Relaxed structures: BiRe on amorphous ZrO2

The learned potential PET-MAD made the oxide and the electrode by melting and quenching. DFT then relaxed the atoms toward forces of 0.1 eV/Å.

A periodic stack of oxide and electrode (Bi24O84Re24Zr42), relaxed in r2SCAN:
174
Lattice="10.5 0 0 0 10.5 0 0 0 27.6937" pbc="T T T"
Zr 6.645 8.879 0.094
Zr 4.031 0.398 0.498
Zr 7.928 2.273 0.506
Zr 3.603 3.791 0.628
O 0.159 5.804 0.568
O 7.302 0.341 0.819
O 5.85 6.991 0.884
O 7.015 4.102 1.206
Zr 9.704 7.369 1.163
O 1.723 3.111 1.316
O 2.138 0.078 1.355
O 4.965 9.315 1.398
O 9.59 3.274 1.455
O 10.143 0.702 1.765
O 4.583 1.946 1.84
O 2.471 7.847 1.765
O 7.983 8.595 1.828
O 4.022 5.191 2.027
Zr 4.324 7.53 2.268
O 8.654 6.064 2.502
Zr 8.36 10.406 2.565
O 7.672 2.039 2.679
Zr 0.707 2.314 2.809
Zr 8.136 4.107 2.956
Zr 1.678 9.255 3.008
O 10.338 8.154 3.057
Zr 5.682 1.681 3.65
O 3.574 9.075 3.759
O 6.617 10.415 3.767
O 1.296 0.662 3.93
O 9.985 3.575 3.91
O 6.084 3.8 3.907
O 2.463 3.296 3.951
Zr 3.975 4.774 4.014
O 5.199 6.661 4.057
O 2.606 6.211 4.276
Zr 8.953 7.063 4.278
O 9.178 0.03 4.47
O 8.133 5.117 4.827
O 4.101 1.188 4.88
O 7.611 8.139 5.273
O 1.406 8.902 5.361
O 6.739 1.825 5.622
O 10.321 6.393 5.555
Zr 3.554 9.797 5.67
Zr 0.268 0.223 5.849
Zr 2.669 2.539 5.819
O 4.326 3.811 5.846
Zr 5.687 7.409 5.848
Zr 7.479 10.412 5.758
O 0.514 2.288 5.942
Zr 10.089 4.188 5.854
Zr 6.703 3.983 5.983
Zr 1.858 6.71 5.957
O 5.579 9.518 6.28
O 1.575 4.679 6.382
O 3.675 7.733 6.353
O 2.32 0.587 6.642
O 6.147 5.759 6.772
O 8.468 3.665 6.885
O 9.107 10.446 6.959
Bi 10.176 2.615 9.207
Bi 2.251 6.468 9.315
Bi 2.642 3.103 9.352
Bi 9.021 5.422 9.689
Bi 1.494 9.941 9.89
Bi 5.517 4.886 10.556
Bi 8.886 8.624 11.054
Re 1.148 4.631 11.224
Bi 4.119 8.832 11.295
Re 0.931 7.505 11.498
Bi 4.363 1.849 11.743
Re 1.206 1.906 11.682
Bi 8.842 1.631 11.775
Re 3.231 5.974 11.977
Re 9.526 5.988 12.329
Re 0.388 10.054 12.614
Bi 6.543 6.717 12.865
Re 10.224 3.69 13.205
Re 4.892 4.335 13.327
Re 2.471 3.459 13.421
Re 2.337 8.332 13.436
Re 2.757 0.371 13.604
Re 1.349 5.779 13.773
Re 10.211 7.903 13.94
Bi 7.466 3.563 14.199
Bi 5.511 10.027 14.198
Re 0.616 1.577 14.324
Re 4.052 6.688 14.561
Bi 8.752 10.309 14.564
Re 4.618 2.27 14.719
Re 9.37 5.684 14.997
Re 1.144 9.771 15.555
Re 0.927 4.043 15.721
Re 3.429 4.629 15.654
Re 3.491 9.043 15.843
Re 2.562 1.698 15.897
Re 1.449 7.043 15.897
Bi 6.754 6.339 16.208
Re 9.654 7.997 16.353
Bi 9.468 2.257 16.645
Bi 5.583 3.311 17.176
Bi 5.736 10.411 17.365
Bi 3.629 6.816 17.656
Bi 10.29 5.682 17.831
Bi 2.501 3.41 18.179
Bi 10.029 10.085 18.163
Bi 2.676 10.405 18.17
Bi 7.489 8.094 18.47
O 1.986 6.799 20.744
O 0.541 3.813 20.752
O 5.14 4.134 21.207
O 7.645 9.117 21.237
O 8.048 2.585 21.335
O 9.52 6.86 21.304
O 3.367 9.728 21.258
Zr 0.514 5.651 21.532
O 9.9 0.61 21.609
O 5.685 1.048 21.585
Zr 7.544 0.474 21.727
Zr 9.956 2.687 21.946
Zr 3.024 7.919 21.972
O 3.022 2.475 22.074
Zr 6.747 3.983 22.248
Zr 3.916 0.735 22.452
Zr 3.602 4.324 22.533
Zr 8.207 7.659 22.543
O 4.328 6.519 22.576
O 7.177 5.83 22.772
O 9.6 4.428 22.887
O 1.842 5.436 23.106
O 1.536 8.578 23.203
Zr 0.293 10.314 23.245
O 6.459 8.225 23.562
O 9.283 9.078 23.619
O 7.244 0.405 23.711
O 5.251 4.327 23.732
O 2.135 0.592 23.809
O 9.955 1.719 23.907
O 4.083 9.325 23.906
O 7.488 3.126 24.192
Zr 5.51 6.649 24.324
O 4.707 1.437 24.447
O 8.962 6.789 24.482
O 3.06 3.721 24.669
Zr 8.743 4.822 24.788
Zr 5.864 9.77 24.864
O 3.476 6.981 25.105
Zr 2.391 8.814 25.111
Zr 8.411 1.293 25.181
Zr 2.65 1.846 25.333
Zr 1.955 5.567 25.251
Zr 5.507 3.18 25.446
O 0.31 10.006 25.407
O 0.182 4.599 25.468
O 6.772 5.376 25.456
O 0.971 7.396 25.619
Zr 9.488 8.351 25.681
O 7.897 9.756 25.943
O 5.853 7.934 25.981
O 6.889 2.087 26.413
O 2.624 10.327 26.538
O 1.209 2.125 26.631
O 8.619 4.205 26.842
O 5.348 10.262 26.765
O 3.997 2.186 26.92
O 9.375 1.446 26.966
O 5.1 4.477 27.033
O 2.31 4.726 27.079
O 8.276 7.242 27.255
Zr 0.621 0.295 27.52
Zr 0.242 3.993 27.515
Zr 6.857 5.569 27.508
O 10.311 8.926 27.675

A periodic stack of oxide and electrode (Bi24O84Re24Zr42), relaxed in r2SCAN:
174
Lattice="10.5 0 0 0 10.5 0 0 0 27.2896" pbc="T T T"
Zr 6.574 6.519 0.048
Zr 8.218 9.632 -0.002
O 3.94 3.455 0.087
O 9.007 4.516 0.068
Zr 7.848 2.762 0.229
Zr 1.674 5.835 0.185
Zr 3.748 8.735 0.154
O 0.539 1.254 0.449
Zr 2.048 2.621 0.724
O 5.97 1.988 0.787
O 4.811 6.965 0.756
O 8.443 0.955 0.9
O 6.676 4.586 1.072
O 2.394 7.464 1.309
O 6.668 9.254 1.265
O 8.096 6.921 1.382
O 1.89 4.429 1.649
O 0.134 6.384 1.568
O 3.489 1.516 1.83
Zr 5.012 3.754 1.816
O 9.437 9.322 1.771
Zr 5.421 0.391 2.114
Zr 9.028 5.193 2.106
Zr 9.985 0.947 2.243
O 4.138 9.233 2.205
O 8.823 2.985 2.304
Zr 0.662 8.123 2.529
O 1.099 2.262 2.787
O 1.106 10.14 2.82
O 3.944 5.136 2.939
Zr 4.102 7.224 2.939
Zr 7.706 8.427 2.888
O 6.169 7.083 3.114
O 5.585 2.492 3.228
O 7.034 10.437 3.364
Zr 2.526 0.926 3.571
O 10.317 4.587 3.703
Zr 1.878 4.301 3.803
O 9.62 7.701 3.843
O 7.735 4.969 3.858
O 2.144 7.656 3.887
O 4.38 0.328 4.299
O 9.419 1.078 4.277
O 3.084 2.8 4.386
Zr 8.789 3.24 4.449
O 7.419 8.453 4.935
Zr 6.455 6.244 5.04
O 4.495 7.173 4.978
Zr 5.062 2.832 5.233
Zr 7.411 0.102 5.34
O 7.162 2.178 5.383
O 2.24 5.259 5.456
O 1.858 0.495 5.55
O 5.519 4.647 5.739
Zr 2.501 7.199 5.849
O 10.127 2.89 5.936
Zr 9.248 7.823 5.915
Zr 0.03 0.996 6.071
O 8.019 6.351 6.337
O 9.161 9.959 6.323
Zr 4.065 10.375 6.277
O 0.609 7.548 6.389
O 6.001 10.132 6.582
O 4.319 1.799 6.752
O 3.226 8.733 6.982
Bi 9.971 1.504 9.196
Bi 6.662 2.293 9.18
Bi 7.038 5.57 9.208
Bi 6.995 9.108 9.184
Bi 3.189 2.363 9.409
Bi 9.871 7.855 9.545
Bi 0.147 4.892 9.799
Bi 3.902 5.545 9.821
Bi 4.079 9.104 10.276
Re 7.875 0.645 11.184
Re 8.71 3.235 11.176
Re 5.042 1.545 11.408
Re 0.977 2.652 11.398
Re 8.416 5.868 11.595
Re 6.018 7.209 11.608
Bi 0.189 10.142 11.582
Re 8.135 8.535 11.724
Re 6.153 4.122 11.796
Re 3.262 3.696 11.979
Bi 2.54 6.487 12.566
Re 5.968 9.888 12.598
Re 0.245 4.536 12.878
Bi 3.19 10.45 13.039
Re 9.609 1.845 13.138
Re 6.983 2.037 13.121
Bi 9.987 7.418 13.582
Re 5.137 5.294 13.653
Re 1.744 2.314 13.807
Re 4.502 2.592 13.837
Re 8.062 4.436 13.779
Re 7.192 7.053 13.775
Re 8.227 10.182 13.845
Re 2.597 4.53 14.552
Bi 4.719 8.3 14.94
Re 6.108 0.533 15.01
Re 0.056 3.605 15.178
Bi 0.274 0.096 15.263
Re 8.542 2.108 15.53
Re 6.253 3.33 15.462
Bi 3.477 1.13 16.101
Bi 1.084 6.257 16.249
Bi 7.498 8.751 16.2
Bi 8.019 5.518 16.319
Bi 4.611 5.373 16.561
Bi 2.014 3.656 17.498
Bi 6.417 1.524 17.595
Bi 9.451 0.533 18.022
Bi 9.588 3.466 18.124
O 7.899 0.505 20.409
O 7.71 3.353 20.428
O 5.261 6.947 20.566
O 2.859 5.2 20.662
Zr 6.472 1.828 20.753
O 4.794 3.048 21.121
Zr 4.696 5.14 21.24
O 1.25 7.575 21.283
O 7.61 8.465 21.314
O 0.26 0.014 21.396
O 5.261 0.223 21.443
O 0.251 3.544 21.413
Zr 1.137 5.607 21.554
O 9.458 5.768 21.618
Zr 5.478 8.631 21.564
Zr 8.826 10.124 21.909
Zr 8.772 3.828 21.977
O 2.629 0.513 22.184
O 6.917 5.225 22.38
Zr 1.579 9.19 22.382
Zr 0.874 1.822 22.519
O 3.635 8.418 22.525
Zr 8.104 6.938 22.587
O 9.172 1.737 22.684
Zr 4.209 1.639 22.8
O 6.476 2.33 22.907
O 2.589 2.903 22.889
O 9.693 8.453 22.999
O 4.442 5.435 23.242
O 1.822 5.62 23.416
O 6.167 7.924 23.364
O 7.569 10.273 23.535
O 0.752 0.346 24.006
O 8.269 3.836 24.049
Zr 3.466 7.08 24.147
O 0.495 3.367 24.161
Zr 6.124 4.318 24.174
O 1.661 8.151 24.207
Zr 7.89 1.658 24.402
O 8.986 6.304 24.364
O 4.865 0.536 24.468
O 4.367 3.149 24.567
Zr 2.429 4.015 24.671
Zr 10.278 7.809 24.88
Zr 6.108 9.378 24.856
Zr 9.776 4.417 25.431
O 4.437 8.262 25.5
O 6.3 5.584 25.608
O 6.586 2.819 25.706
O 2.963 5.856 25.768
O 9.159 2.334 25.921
Zr 1.043 0.326 25.976
O 7.195 0.318 25.952
O 9.858 9.4 26.043
O 2.603 1.681 26.074
O 0.242 6.288 26.118
O 7.234 8.169 26.146
Zr 4.777 1.798 26.268
O 1.252 3.96 26.49
O 2.009 9.325 26.71
O 4.717 10.467 27.22

A periodic stack of oxide and electrode (Bi24O84Re24Zr42), relaxed in r2SCAN:
174
Lattice="10.5 0 0 0 10.5 0 0 0 27.3496" pbc="T T T"
O 5.262 2.553 0.061
Zr 9.664 8.974 0.32
Zr 7.748 5.717 0.43
Zr 4.398 7.356 0.49
O 5.603 9.023 0.521
O 3.334 0.481 0.614
Zr 0.135 4.079 0.622
O 9.264 2.342 0.7
O 1.89 2.726 0.883
Zr 7.17 2.371 1.092
O 1.59 5.266 1.127
O 2.665 8.245 1.065
O 0.733 10.435 1.123
O 8.17 7.737 1.157
O 5.949 6.335 1.315
O 6.095 0.78 1.7
O 0.15 7.836 1.679
O 8.696 10.146 1.787
O 4.006 4.013 1.909
O 7.068 4.271 1.864
O 9.294 5.328 1.877
Zr 6.788 9.4 2.232
Zr 2.666 9.91 2.246
Zr 1.814 6.723 2.445
Zr 10.052 1.164 2.507
O 0.092 3.226 2.739
O 3.953 6.841 2.658
Zr 5.316 5.161 2.902
O 8.142 2.068 3.035
Zr 2.39 3.071 3.026
Zr 9.141 7.249 3.065
O 4.523 9.561 3.172
O 1.613 0.956 3.26
Zr 8.602 4.034 3.477
O 7.123 7.937 3.58
O 3.993 2.047 3.677
O 2.525 4.937 3.83
O 2.102 8.538 3.806
O 0.433 6.495 3.874
O 6.429 3.94 4.135
O 6.946 10.483 4.141
O 9.916 0.873 4.505
O 8.452 5.805 4.453
Zr 4.144 7.764 4.644
O 9.455 8.499 4.61
Zr 4.913 0.619 4.678
O 5.103 5.965 4.838
Zr 8.02 1.415 5.235
O 1.607 2.916 5.206
Zr 1.373 0.854 5.396
O 8.815 3.383 5.433
Zr 0.774 7.863 5.486
O 3.23 0.177 5.57
Zr 7.508 8.755 5.574
O 5.427 8.876 5.695
Zr 2.055 4.84 5.792
O 2.66 6.962 5.803
O 6.012 1.952 5.854
Zr 5.594 4.043 5.98
O 0.803 9.654 6.261
O 0.276 5.815 6.442
Zr 8.714 5.434 6.455
O 8.095 10.424 6.505
O 3.723 4.259 6.645
O 8.123 7.276 6.774
O 6.976 4.672 7.162
Bi 0.464 1.156 8.715
Bi 1.205 7.817 8.777
Bi 3.306 10.365 8.869
Bi 1.907 3.909 9.36
Bi 5.083 6.728 9.438
Bi 8.485 9.635 9.534
Bi 4.946 2.928 9.674
Bi 9.174 5.283 9.982
Re 9.987 7.803 11.001
Re 1.344 9.901 10.95
Re 2.545 7.306 11.069
Bi 8.167 2.179 11.181
Re 7.417 7.296 11.2
Bi 5.805 9.852 11.289
Re 0.799 2.154 11.395
Re 3.303 1.065 11.499
Re 6.574 4.895 11.485
Re 3.866 5.008 11.491
Re 1.309 5.247 11.716
Re 9.625 10.35 12.168
Re 4.997 7.125 12.299
Re 5.194 2.699 12.485
Re 3.269 9.048 12.853
Re 0.699 8.293 12.987
Re 2.673 3.088 13.068
Re 8.067 8.766 13.14
Re 1.46 0.571 13.3
Bi 10.248 3.79 13.45
Re 6.885 0.772 13.541
Re 7.382 3.311 13.752
Re 5.137 4.977 13.763
Bi 7.801 6.048 13.841
Re 4.226 0.752 13.867
Bi 2.403 6.431 14.125
Bi 5.595 8.767 14.701
Bi 9.427 0.779 14.903
Re 5.367 2.713 15.244
Re 2.598 2.009 15.32
Bi 9.63 8.189 15.49
Re 3.488 4.396 15.588
Bi 2.286 9.583 15.631
Bi 0.714 4.348 16.43
Bi 6.492 0.56 16.57
Bi 7.714 3.498 16.69
Bi 5.832 5.93 16.675
Bi 1.028 1.661 17.709
Bi 3.998 2.693 17.907
Bi 3.176 5.752 18.114
O 2.79 7.779 20.691
O 5.087 9.707 20.67
O 1.497 4.63 20.768
O 0.721 9.926 20.821
O 3.869 2.469 20.877
O 8.681 5.51 20.883
O 4.849 5.757 21.211
O 6.637 7.696 21.187
Zr 3.39 4.338 21.254
O 8.441 0.353 21.506
Zr 4.24 0.692 21.63
O 9.495 2.761 21.631
Zr 4.493 7.712 21.65
Zr 10.281 4.75 21.732
Zr 6.931 9.589 21.869
Zr 7.103 5.853 21.997
Zr 1.367 8.351 21.954
Zr 0.002 0.777 22.052
O 6.045 0.993 22.442
O 6.656 3.925 22.362
Zr 7.754 2.229 22.554
O 0.282 6.721 22.633
O 2.952 10.044 22.601
O 1.442 1.98 22.868
O 3.124 4.402 23.219
O 5.323 8.929 23.19
O 0.369 9.606 23.295
O 3.013 7.536 23.36
O 7.853 8.8 23.528
O 10.423 4.237 23.713
O 5.674 6.358 23.747
O 8.28 5.82 23.779
O 9.129 1.045 23.93
Zr 1.659 3.326 24.294
O 7.647 2.918 24.435
Zr 3.539 9.324 24.448
Zr 9.41 9.557 24.656
Zr 3.702 5.928 24.761
Zr 10.288 6.096 24.773
Zr 6.74 4.703 24.857
Zr 6.445 8.224 25.016
O 1.717 5.41 25.14
O 4.839 4.288 25.283
O 5.235 10.111 25.345
O 2.21 10.219 25.555
O 4.333 7.764 25.664
O 10.338 7.985 25.65
O 2.832 2.448 25.776
Zr 8.828 2.058 25.851
O 0.327 2.793 26.039
O 6.826 6.456 26.094
O 7.971 8.993 26.1
O 10.002 0.226 26.29
O 9.679 5.406 26.609
O 7.281 1.143 26.72
O 7.569 3.906 26.698
Zr 1.51 1.053 26.825
O 3.7 5.707 26.913
Zr 5.228 0.494 27.147
Zr 3.679 3.689 27.229
